Relaxed structures from a DFT study of the aqueous equilibrium [CeF5(H2O)]²⁻ ⇌ [CeF5(OH)]³⁻ + H⁺

They can include metastable forms and fragments. Learned potentials proposed many of the starting structures.

A dissolved species (1 Ce and 5 F atoms, charge -2, doublet), relaxed in B3LYP-D4 in a continuum of water:
6
pbc="F F F"
Ce 0 -0.001 0.009
F -2.235 0.392 0.223
F 0.748 -0.408 -2.094
F -0.36 -2.251 0.373
F 0.361 2.265 -0.254
F 1.486 0.004 1.744

A dissolved species (1 Ce and 5 F atoms, charge -2, doublet), relaxed in B3LYP-D4 in a continuum of water:
6
pbc="F F F"
Ce 0.019 0.001 0.02
F 1.365 1.367 -1.263
F 1.793 -1.372 0.446
F -1.249 -0.48 -1.798
F -1.355 -1.325 1.317
F -0.572 1.809 1.278

A dissolved species (1 Ce and 5 F atoms, charge -2, doublet), relaxed in B3LYP-D4 in a continuum of water:
6
pbc="F F F"
Ce 0.003 0.005 0.004
F 0.704 1.506 -1.607
F 2.014 -1.063 -0.176
F -1.657 -0.808 -1.308
F -0.551 -1.413 1.738
F -0.512 1.773 1.349

A dissolved species (1 Ce and 5 F atoms, charge -2, doublet), relaxed in B3LYP-D4 in a continuum of water:
6
pbc="F F F"
Ce 0.012 -0.002 -0.012
F 0.164 0.378 -2.26
F 1.366 1.832 0.355
F 1.427 -1.264 1.252
F -1.254 -1.884 -0.448
F -1.714 0.94 1.114

A dissolved species (1 Ce and 5 F atoms, charge -2, doublet), relaxed in B3LYP-D4 in a continuum of water:
6
pbc="F F F"
Ce 0.012 0.007 0.026
F 0.781 1.958 -0.939
F -1.922 1.125 0.524
F 0.432 -1.074 -1.931
F 1.709 -0.1 1.53
F -1.011 -1.915 0.79

A dissolved species (1 Ce and 5 F atoms, charge -2, doublet), relaxed in B3LYP-D4 in a continuum of water:
6
pbc="F F F"
Ce 0.018 0.01 -0.013
F 1.84 0.08 -1.392
F -1.925 1.154 -0.32
F 0.039 -1.317 1.829
F 0.869 1.805 1.163
F -0.84 -1.731 -1.266

A dissolved species (1 Ce and 5 F atoms, charge -2, doublet), relaxed in B3LYP-D4 in a continuum of water:
6
pbc="F F F"
Ce 0.003 0.005 0.012
F 0.316 -2.242 0.441
F -2.229 -0.402 -0.218
F 1.202 0.459 1.906
F 1.145 -0.081 -1.944
F -0.436 2.261 -0.197

A dissolved species (1 Ce and 5 F atoms, charge -2, doublet), relaxed in B3LYP-D4 in a continuum of water:
6
pbc="F F F"
Ce -0.017 0.004 0.007
F -0.166 0.933 -2.1
F 0.214 -0.689 2.196
F -1.567 1.527 0.723
F -0.709 -2.026 -0.729
F 2.245 0.252 -0.097

A dissolved species (1 Ce and 5 F atoms, charge -2, doublet), relaxed in B3LYP-D4 in a continuum of water:
6
pbc="F F F"
Ce -0.009 0.002 -0.002
F -0.953 -0.277 -2.089
F 1.987 -0.719 -0.829
F 1.027 0.46 2.01
F -0.764 2.16 -0.021
F -1.288 -1.626 0.931

A dissolved species (1 Ce and 5 F atoms, charge -2, doublet), relaxed in B3LYP-D4 in a continuum of water:
6
pbc="F F F"
Ce -0.014 0.002 0.006
F 1.74 -0.66 -1.275
F -0.974 1.042 -1.819
F 0.874 -1.113 1.821
F 0.278 1.997 1.056
F -1.904 -1.267 0.21

A dissolved species with 12 outer waters (1 Ce, 5 F, 24 H and 12 O atoms, charge -2, doublet), relaxed in B3LYP-D4 in a continuum of water:
42
pbc="F F F"
Ce -0.223 -0.874 -1.384
F 0.81 0.967 -2.423
F 1.695 -2.149 -1.23
F -1.423 -1.288 -3.193
F -1.379 -2.572 -0.288
F -1.19 0.546 0.235
O -0.198 3.177 3.055
H 0.568 3.751 3.207
H -0.423 3.297 2.095
O -0.823 3.226 0.393
H 0.06 3.26 -0.053
H -1.062 2.276 0.317
O -4.035 -2.024 -0.337
H -3.086 -2.271 -0.425
H -4.002 -1.288 0.309
O 0.557 0.564 2.355
H 0.331 1.444 2.736
H -0.075 0.474 1.611
O 3.782 -0.52 -0.712
H 3.053 -1.174 -0.817
H 3.779 -0.052 -1.575
O 2.87 1.415 1.043
H 2.083 1.048 1.51
H 3.195 0.688 0.458
O 2.773 -2.178 -3.744
H 3.037 -1.236 -3.76
H 2.375 -2.276 -2.851
O -1.843 -2.455 2.367
H -1.58 -2.546 1.421
H -2.359 -1.624 2.363
O 3.27 0.572 -3.257
H 2.337 0.804 -3.013
H 3.632 1.346 -3.713
O 1.626 2.995 -0.853
H 1.326 2.294 -1.477
H 2.112 2.488 -0.157
O -3.318 -0.121 1.645
H -2.548 0.233 1.134
H -3.722 0.643 2.082
O -4.23 -3.93 1.782
H -3.401 -3.563 2.156
H -4.35 -3.368 0.986

A dissolved species with 12 outer waters (1 Ce, 5 F, 24 H and 12 O atoms, charge -2, doublet), relaxed in B3LYP-D4 in a continuum of water:
42
pbc="F F F"
Ce -0.342 0.712 0.861
F -0.33 2.535 -0.576
F 1.574 -0.543 0.792
F -1.367 -0.543 -0.834
F -1.937 -0.027 2.299
F 0.466 2.08 2.523
O 0.61 -4.197 -1.656
H 1.041 -3.466 -2.156
H -0.235 -3.817 -1.315
O -1.725 -3.139 -0.63
H -2.495 -3.361 -1.174
H -1.633 -2.154 -0.705
O -0.021 4.6 2.967
H 0.83 5.054 3.058
H 0.208 3.639 2.843
O 2.147 -2.738 2.254
H 1.936 -1.946 1.713
H 2.146 -3.488 1.619
O -1.163 4.854 0.443
H -0.841 4.019 0.026
H -0.751 4.849 1.339
O -0.499 -0.485 -3.368
H 0.25 -1.12 -3.364
H -0.861 -0.531 -2.451
O 1.08 1.735 -2.716
H 0.497 1.015 -3.053
H 0.576 2.107 -1.955
O -3.852 4.458 0.781
H -4.284 5.277 0.499
H -2.884 4.629 0.658
O 2.181 -4.882 0.443
H 1.591 -4.647 -0.323
H 1.783 -5.677 0.829
O 2.802 -0.126 -1.562
H 2.254 0.603 -1.942
H 2.405 -0.292 -0.675
O 1.772 -2.115 -3.067
H 2.369 -2.324 -3.8
H 2.24 -1.424 -2.52
O -2.301 0.549 4.852
H -3.048 0.011 5.15
H -2.188 0.317 3.896

A dissolved species with 12 outer waters (1 Ce, 5 F, 28 H and 14 O atoms, charge -2, doublet), relaxed in B3LYP-D4 in a continuum of water:
48
pbc="F F F"
Ce -0.008 -0.333 1.053
F -0.461 -2.564 1.652
F -2.31 0.054 1.086
F 2.352 -0.32 1.087
F 0.123 1.642 -0.167
F 0.083 0.549 3.145
O 0.438 -1.554 -1.308
O -3.279 0.405 -1.383
H 1.332 -1.946 -1.138
H -0.196 -2.316 -1.239
H -2.559 0.857 -1.88
H -2.934 0.344 -0.46
O -4.063 -1.989 1.295
H -4.099 -2.233 0.35
H -3.422 -1.241 1.302
O 2.396 3.123 5.872
H 2.071 3.009 4.942
H 1.86 3.845 6.232
O -1.083 1.718 -2.53
H -0.63 1.696 -1.649
H -0.638 1.002 -3.046
O 1.522 2.781 3.303
H 2.288 2.556 2.725
H 0.959 1.969 3.273
O 0.244 -0.365 -3.751
H 0.332 -0.866 -2.9
H -0.311 -0.922 -4.316
O 2.875 -2.47 -0.413
H 2.837 -1.67 0.163
H 2.492 -3.179 0.154
O 0.138 4.045 -3.352
H -0.377 3.231 -3.122
H -0.498 4.772 -3.279
O 1.702 3.667 -0.988
H 1.226 3.904 -1.812
H 1.17 2.923 -0.626
O -1.353 -3.515 -0.737
H -2.21 -3.109 -1.002
H -1.204 -3.25 0.198
O 1.557 -4.243 1.291
H 0.779 -3.652 1.454
H 1.191 -5.018 0.837
O 3.577 1.942 1.615
H 4.383 1.733 2.109
H 3.17 1.063 1.402
O -3.689 -2.261 -1.529
H -4.23 -2.533 -2.285
H -3.545 -1.282 -1.623

A dissolved species with 12 outer waters (1 Ce, 5 F, 28 H and 14 O atoms, charge -2, doublet), relaxed in B3LYP-D4 in a continuum of water:
48
pbc="F F F"
Ce 0.963 0.312 1.206
F 0.164 -1.789 1.853
F -1.091 1.338 1.747
F 3.011 -0.848 1.018
F 1.981 1.669 -0.402
F 1.752 1.356 3.049
O 1.946 -3.202 0.339
O -0.617 0.014 -1.011
H 2.545 -2.439 0.51
H 1.167 -2.938 0.876
H 0.085 0.032 -1.702
H -1.075 0.879 -1.065
O -4.32 1.008 -0.679
H -3.974 0.463 0.075
H -4.295 0.416 -1.446
O 1.157 -2.717 -2.271
H 1.359 -1.769 -2.411
H 1.46 -2.905 -1.35
O 1.685 0.088 -2.587
H 1.4 0.735 -3.274
H 1.975 0.65 -1.833
O 0.384 3.351 -1.744
H -0.502 3.107 -1.397
H 1.002 2.779 -1.228
O -2.127 -2.723 0.921
H -1.973 -2.743 -0.051
H -1.256 -2.44 1.294
O -3.221 -0.265 1.468
H -2.871 -1.167 1.25
H -2.422 0.3 1.611
O 5.4 -0.124 1.791
H 4.513 -0.446 1.48
H 5.826 -0.899 2.187
O -1.598 -2.436 -1.818
H -1.473 -1.489 -1.585
H -0.672 -2.701 -2.028
O 0.68 2.131 -4.165
H 0.549 2.655 -3.33
H 1.321 2.639 -4.685
O -4.837 -0.335 3.686
H -5.736 -0.223 3.345
H -4.26 -0.311 2.882
O -1.965 2.484 -0.51
H -2.843 2.066 -0.668
H -1.694 2.173 0.387
O 4.337 1.656 3.703
H 3.38 1.563 3.487
H 4.779 1.046 3.074

A dissolved species (1 Ce, 5 F, 1 H and 1 O atoms, charge -3, doublet), relaxed in B3LYP-D4 in a continuum of water:
8
pbc="F F F"
Ce 0.263 0.229 0.169
F 2.106 0.132 -1.261
F -1.597 0.295 1.576
F 1.148 -1.52 1.444
F 1.369 1.753 1.563
F -0.586 2.04 -1.04
O -0.892 -1.322 -1.28
H -1.81 -1.607 -1.171

A dissolved species (1 Ce, 5 F, 1 H and 1 O atoms, charge -3, doublet), relaxed in B3LYP-D4 in a continuum of water:
8
pbc="F F F"
Ce -0.014 0.181 -0.344
F 0.118 0.666 -2.631
F 0.603 -2.03 -0.776
F -0.651 2.37 0.152
F -2.263 -0.386 -0.638
F 2.241 0.765 -0.143
O -0.136 -0.35 2.01
H 0.101 -1.216 2.37

A dissolved species (1 Ce, 5 F, 1 H and 1 O atoms, charge -3, doublet), relaxed in B3LYP-D4 in a continuum of water:
8
pbc="F F F"
Ce 0.217 -0.298 0.12
F 2.129 0.481 -0.978
F -1.62 -1.166 1.277
F -0.067 -1.896 -1.556
F 1.577 -1.757 1.349
F 0.497 1.34 1.761
O -1.214 1.205 -1.107
H -1.519 2.09 -0.866

A dissolved species (1 Ce, 5 F, 1 H and 1 O atoms, charge -3, doublet), relaxed in B3LYP-D4 in a continuum of water:
8
pbc="F F F"
Ce -0.083 0.348 -0.146
F 2.085 0.576 -0.992
F -0.38 2.652 -0.452
F -2.263 0.239 0.691
F 0.701 0.766 2.013
F -0.877 -0.106 -2.295
O 0.252 -2.017 0.19
H 0.566 -2.458 0.992

A dissolved species (1 Ce, 5 F, 1 H and 1 O atoms, charge -3, doublet), relaxed in B3LYP-D4 in a continuum of water:
8
pbc="F F F"
Ce -0.121 0.37 0.051
F -1.984 -0.414 1.227
F -1.453 0.706 -1.838
F -0.609 2.524 0.823
F 1.709 1.254 -1.104
F 1.212 0.028 1.937
O 0.391 -1.847 -0.72
H 0.855 -2.621 -0.375

A dissolved species (1 Ce, 5 F, 1 H and 1 O atoms, charge -3, doublet), relaxed in B3LYP-D4 in a continuum of water:
8
pbc="F F F"
Ce 0.25 -0.006 -0.297
F -0.106 2.286 -0.578
F 2.356 0.451 0.601
F 1.121 -0.077 -2.47
F 0.674 -2.295 -0.081
F -1.872 -0.468 -1.159
O -0.736 0.071 1.909
H -1.688 0.039 2.075

A dissolved species (1 Ce, 5 F, 1 H and 1 O atoms, charge -3, doublet), relaxed in B3LYP-D4 in a continuum of water:
8
pbc="F F F"
Ce 0.205 -0.288 0.164
F 1.217 -0.801 -1.881
F 1.478 -1.992 1.133
F -1.474 -1.854 -0.277
F -0.734 0.132 2.264
F 1.939 1.203 0.646
O -1.077 1.429 -0.831
H -1.554 2.172 -1.218

A dissolved species (1 Ce, 5 F, 1 H and 1 O atoms, charge -3, doublet), relaxed in B3LYP-D4 in a continuum of water:
8
pbc="F F F"
Ce 0.151 -0.239 0.264
F 1.247 -0.759 -1.73
F 1.483 -1.79 1.405
F -1.401 -1.939 -0.148
F -0.995 0.327 2.219
F 1.768 1.389 0.718
O -1.218 1.375 -0.908
H -1.034 1.637 -1.821

A dissolved species (1 Ce, 5 F, 1 H and 1 O atoms, charge -3, doublet), relaxed in B3LYP-D4 in a continuum of water:
8
pbc="F F F"
Ce 0.09 0.378 0.042
F -0.866 0.436 -2.091
F 0.074 2.72 0.06
F -2.047 0.388 0.988
F 2.238 0.395 -0.878
F 1.033 0.367 2.18
O 0.083 -2.027 -0.022
H -0.605 -2.656 -0.279

A dissolved species (1 Ce, 5 F, 1 H and 1 O atoms, charge -3, doublet), relaxed in B3LYP-D4 in a continuum of water:
8
pbc="F F F"
Ce -0.026 0.385 -0.063
F -0.565 0.511 -2.331
F -0.187 2.708 0.159
F -2.291 0.223 0.491
F 2.237 0.631 -0.6
F 0.532 0.21 2.198
O 0.14 -2.016 -0.29
H 0.159 -2.652 0.437

A dissolved species with 12 outer waters (1 Ce, 5 F, 25 H and 13 O atoms, charge -3, doublet), relaxed in B3LYP-D4 in a continuum of water:
44
pbc="F F F"
Ce 0.396 -0.326 0.152
F 2.432 0.527 -0.676
F -1.362 -1.292 1.409
F 0.187 -1.834 -1.589
F 1.752 -1.849 1.382
F 0.393 1.34 1.849
O -0.942 1.141 -1.195
H -1.088 2.059 -0.903
O 4.233 -1.296 -1.518
H 3.589 -0.619 -1.208
H 4.053 -2.07 -0.941
O -2.638 -3.379 0.287
H -2.608 -3.089 -0.652
H -2.164 -2.653 0.756
O 1.637 1.332 4.145
H 0.962 1.221 4.831
H 1.132 1.356 3.289
O -3.318 0.214 -1.539
H -2.378 0.62 -1.44
H -3.79 0.78 -2.166
O -2.042 2.409 2.064
H -2.635 1.668 1.787
H -1.137 2.014 2.04
O -2.324 -2.282 -2.29
H -1.367 -2.12 -2.094
H -2.752 -1.414 -2.111
O 3.516 -3.391 0.222
H 2.845 -2.836 0.702
H 4.209 -3.567 0.876
O 2.692 1.865 -2.933
H 3.354 1.38 -3.446
H 2.623 1.37 -2.076
O -1.692 3.87 -0.216
H -2.557 4.016 -0.628
H -1.891 3.392 0.629
O 0.004 1.314 -3.695
H 0.951 1.511 -3.541
H -0.371 1.247 -2.769
O -3.545 0.21 1.248
H -3.627 0.274 0.27
H -2.768 -0.391 1.365
O 2.977 -1.094 3.64
H 2.528 -1.381 2.811
H 2.532 -0.249 3.873

A dissolved species with 12 outer waters (1 Ce, 5 F, 25 H and 13 O atoms, charge -3, doublet), relaxed in B3LYP-D4 in a continuum of water:
44
pbc="F F F"
Ce 0.506 -0.399 0.744
F 2.196 1.151 0.395
F -0.983 -2.066 1.517
F 0.541 -1.123 -1.501
F 2.25 -1.942 1.264
F 0.4 0.425 2.96
O -1.33 1.078 0.287
H -1.723 1.391 1.12
O -3.086 0.357 -1.56
H -2.8 0.931 -2.298
H -2.463 0.619 -0.811
O -2.129 -3.757 -0.234
H -2.1 -3.185 -1.035
H -1.7 -3.195 0.451
O -3.423 -1.263 2.199
H -2.515 -1.561 1.946
H -4.015 -1.882 1.747
O 3.627 -2.839 -0.822
H 4.441 -3.21 -0.454
H 3.12 -2.519 -0.035
O 1.951 2.565 -1.816
H 2.099 2.043 -0.986
H 1.621 1.901 -2.464
O -0.722 3.195 -1.194
H -0.943 2.415 -0.592
H 0.239 3.091 -1.378
O -1.843 1.796 3.242
H -0.981 1.311 3.188
H -1.595 2.724 3.37
O -1.846 -1.972 -2.358
H -2.373 -1.178 -2.094
H -0.929 -1.719 -2.098
O 0.768 0.643 -3.485
H 0.669 -0.034 -2.772
H -0.113 1.069 -3.556
O 2.646 0.502 4.411
H 3.26 -0.035 3.863
H 1.803 0.493 3.898
O 4.253 -1.107 2.74
H 4.798 -0.552 2.163
H 3.515 -1.431 2.16
O -1.708 2.03 -3.406
H -2 2.662 -4.079
H -1.38 2.576 -2.637

A dissolved species with 12 outer waters (1 Ce, 5 F, 29 H and 15 O atoms, charge -3, doublet), relaxed in B3LYP-D4 in a continuum of water:
50
pbc="F F F"
Ce -0.203 -0.342 -0.85
F -0.214 -2.476 0.167
F -1.905 0.459 0.569
F -1.821 -1.123 -2.309
F 0.038 1.769 -1.968
F 1.455 -1.154 -2.323
O 1.585 0.247 0.666
O -0.048 3.765 -0.061
O 1.527 -0.959 3.026
H 2.444 -0.037 0.315
H 0.469 3.381 0.691
H 0.025 3.089 -0.769
H 0.73 -1.536 3.007
H 1.542 -0.519 2.118
O 2.23 -3.163 1.01
H 2.287 -2.609 1.809
H 1.327 -2.96 0.662
O -2.693 2.987 0.288
H -1.794 3.394 0.268
H -2.489 2.032 0.434
O -0.853 -2.445 2.773
H -1.387 -1.632 2.928
H -0.71 -2.477 1.797
O 2.708 2.16 -1.997
H 1.732 2.03 -2.024
H 2.982 1.672 -1.206
O -1.503 -3.58 -3.275
H -1.657 -2.668 -2.925
H -0.541 -3.719 -3.14
O 1.291 -3.737 -2.838
H 1.382 -2.77 -2.635
H 1.466 -4.181 -1.995
O -2.44 2.693 -2.496
H -2.686 2.844 -1.554
H -1.524 2.339 -2.425
O 1.454 2.566 1.89
H 1.568 1.691 1.399
H 1.018 2.298 2.724
O -4.202 0.999 -3.727
H -3.563 1.607 -3.277
H -4.824 1.588 -4.177
O 3.673 -1.598 -0.85
H 3.256 -2.18 -0.176
H 2.924 -1.391 -1.453
O -2.122 0.015 3.158
H -1.361 0.488 3.559
H -2.069 0.229 2.194
O 0.261 1.193 4.109
H 0.794 0.398 3.839
H 0.442 1.324 5.052

A dissolved species with 12 outer waters (1 Ce, 5 F, 29 H and 15 O atoms, charge -3, doublet), relaxed in B3LYP-D4 in a continuum of water:
50
pbc="F F F"
Ce 0.063 0.341 -0.068
F -0.343 -1.217 1.73
F -1.581 1.806 0.632
F -1.392 -0.985 -1.295
F 0.394 1.726 -1.957
F 1.93 -1.014 -0.541
O 1.626 1.645 1.32
O 1.453 3.685 -0.382
O 0.526 0.645 3.543
H 2.542 1.333 1.314
H 1.584 2.99 0.333
H 1.081 3.14 -1.11
H 0.167 -0.146 3.089
H 0.987 1.11 2.781
O -0.561 5.302 0.498
H 0.181 4.727 0.172
H -0.227 6.206 0.409
O -3.884 0.419 3.354
H -4.064 0.714 2.418
H -4.737 0.454 3.813
O -2.779 -2.009 2.47
H -3.188 -1.215 2.878
H -1.864 -1.722 2.237
O 0.711 -1.521 -4.439
H 1.202 -0.677 -4.251
H 1.062 -1.833 -5.286
O 3.98 -0.261 -2.058
H 3.26 -0.504 -1.424
H 4.232 -1.125 -2.453
O -1.762 2.012 4.326
H -0.949 1.535 4.033
H -2.507 1.462 4.003
O -4.095 1.086 0.751
H -4.057 0.178 0.366
H -3.158 1.41 0.676
O -3.703 -1.534 -0.141
H -2.846 -1.362 -0.609
H -3.43 -1.807 0.765
O 2.035 0.761 -3.784
H 2.788 0.432 -3.238
H 1.416 1.161 -3.122
O 4.318 -2.893 -3.042
H 4.35 -2.946 -4.009
H 3.361 -3.024 -2.811
O 1.681 -3.01 -2.3
H 1.287 -2.543 -3.074
H 1.734 -2.31 -1.604
O 0.672 -3.66 1.437
H 0.295 -2.755 1.561
H 0.211 -4.208 2.089
